Relaxed structures from a DFT study of N on O's site in amorphous In-Zn oxide (In:Zn = 1:1)

They can include metastable forms and reference structures, such as a clean host or a free molecule. Learned potentials proposed many of the starting structures, and made any amorphous part.

A periodic cell (In36O90Zn36), relaxed in r2SCAN:
162
Lattice="12.7562 0 0 0 12.7562 0 0 0 12.7562" pbc="T T T"
O 0.472 7.123 0.208
O 10.927 12.379 0.173
In 9.085 0.94 0.311
In 8.366 5.992 0.273
In 4.788 7.615 0.281
O 6.933 1.547 0.577
O 2.053 3.754 0.665
O 3.934 11.098 0.651
O 3.454 1.035 0.854
O 7.002 7.482 0.909
In 5.432 12.711 0.869
Zn 4.014 4.346 1.002
O 0.771 10.417 1.036
In 11.283 10.442 0.975
In 10.849 4.207 1.109
O 6.627 10.866 1.125
In 2.029 12.231 1.098
O 3.577 6.16 1.191
O 10.337 6.318 1.161
O 10.492 2.151 1.305
O 9.333 9.747 1.391
Zn 11.738 0.572 1.711
O 7.595 4.684 1.686
Zn 6.745 2.996 1.836
O 0.739 1.267 2.042
O 9.024 0.151 2.237
Zn 4.912 10.204 2.173
O 12.588 4.796 2.337
O 4.842 8.283 2.301
O 4.891 3.313 2.379
In 0.09 6.892 2.354
O 11.695 8.664 2.438
In 1.424 3.398 2.649
In 8.109 11.117 2.562
Zn 3.886 1.684 2.671
O 1.721 8.079 2.896
O 11.804 11.487 2.87
O 5.088 0.198 2.994
In 6.674 7.456 3.1
In 9.754 8.45 3.138
In 0.757 9.963 3.136
In 3.394 6.908 3.21
O 10.18 3.859 3.289
O 2.063 11.726 3.288
Zn 8.475 4.807 3.38
In 9.636 1.77 3.471
O 8.662 6.751 3.461
O 7.762 9.281 3.514
O 7.507 2.31 3.556
O 2.663 4.845 3.843
Zn 4.646 4.23 4.034
O 5.27 6.067 3.955
Zn 6.591 0.577 4.076
In 0.834 0.728 4.095
O 2.605 1.929 4.055
O 4.964 10.384 4.077
Zn 3.779 11.826 4.332
O 11.436 1.001 4.377
In 11.756 4.576 4.429
O 7.722 11.821 4.524
O 12.659 6.477 4.553
O 0.452 3.106 4.668
Zn 11.434 11.694 4.769
O 12.741 9.673 5.04
O 8.236 4.832 5.325
In 6.637 9.966 5.257
O 10.027 8.366 5.38
Zn 8.817 6.744 5.478
O 6.783 7.787 5.529
In 7.425 2.949 5.585
O 3.288 7.484 5.626
Zn 11.911 7.996 5.579
O 9.218 1.691 5.674
In 2.357 3.488 5.669
O 4.564 3.353 5.765
Zn 5.083 6.609 5.821
Zn 1.558 6.667 5.833
O 0.542 12.322 5.886
O 6.573 1.034 6.037
Zn 11.127 2.087 6.083
O 3.656 12.635 6.124
Zn 4.693 1.508 6.306
Zn 1.131 10.378 6.325
O 11.05 4.133 6.407
O 10.486 11.49 6.437
In 8.514 12.541 6.411
O 1.672 5.057 6.91
Zn 9.795 9.625 6.943
O 8.05 10.479 6.861
Zn 1.963 0.365 6.964
O 5.362 10.005 6.983
Zn 3.854 8.717 7.077
O 12.639 7.103 7.215
Zn 7.257 7.173 7.313
Zn 9.269 4.417 7.402
Zn 12.413 5.128 7.386
O 2.694 10.285 7.359
O 2.088 2.266 7.456
O 9.054 6.374 7.541
O 7.398 3.401 7.596
O 5.595 6.248 7.642
O 11.48 1.347 7.827
In 11.937 11.991 7.941
In 4.381 11.613 7.996
O 0.04 10.078 8.064
O 4.891 0.993 8.316
Zn 6.886 10.012 8.29
Zn 6.773 1.665 8.429
O 8.249 0.369 8.507
In 6.013 4.518 8.666
O 1.064 12.743 8.717
Zn 2.055 4.747 8.802
Zn 3.566 2.219 8.937
In 12.145 8.193 8.907
O 7.433 8.312 8.91
O 10.209 9.026 8.861
In 0.46 2.065 9.008
O 0.111 4.149 9.028
O 3.966 4.124 9.048
O 4.076 8.241 9.005
Zn 1.764 10.179 9.084
O 9.685 3.538 9.215
In 9.99 1.345 9.436
O 5.918 11.102 9.489
In 9.116 7.156 9.565
O 10.988 12.059 9.85
In 5.861 7.476 9.91
O 3.195 11.261 9.909
O 7.335 5.732 9.967
O 6.586 2.885 10.06
O 11.154 6.551 10.065
O 1.086 8.597 10.142
Zn 2.111 0 10.439
O 2.273 1.975 10.393
In 2.848 7.419 10.412
In 7.425 12.218 10.441
Zn 8.183 3.9 10.541
In 11.255 4.211 10.464
Zn 10.293 10.32 10.469
O 11.731 1.98 10.593
O 2.117 5.493 10.67
Zn 3.961 4.632 10.952
O 8.671 1.052 11.086
O 4.683 6.416 11.237
O 8.55 10.663 11.246
In 4.574 10.614 11.35
Zn 12.029 0.156 11.404
O 5.621 12.728 11.524
O 5.876 8.953 11.609
Zn 5.934 2.045 11.659
O 9.018 7.605 11.679
O 11.572 9.303 11.882
O 9.362 4.402 11.974
O 3.138 8.788 12.009
O 1.069 12.513 11.993
O 4.508 3.294 12.148
O 12.076 4.791 12.226
In 11.185 7.125 12.153
Zn 2.726 2.272 12.278
In 1.053 9.05 12.288
Zn 1.189 5.239 12.446
In 7.793 9.262 12.606
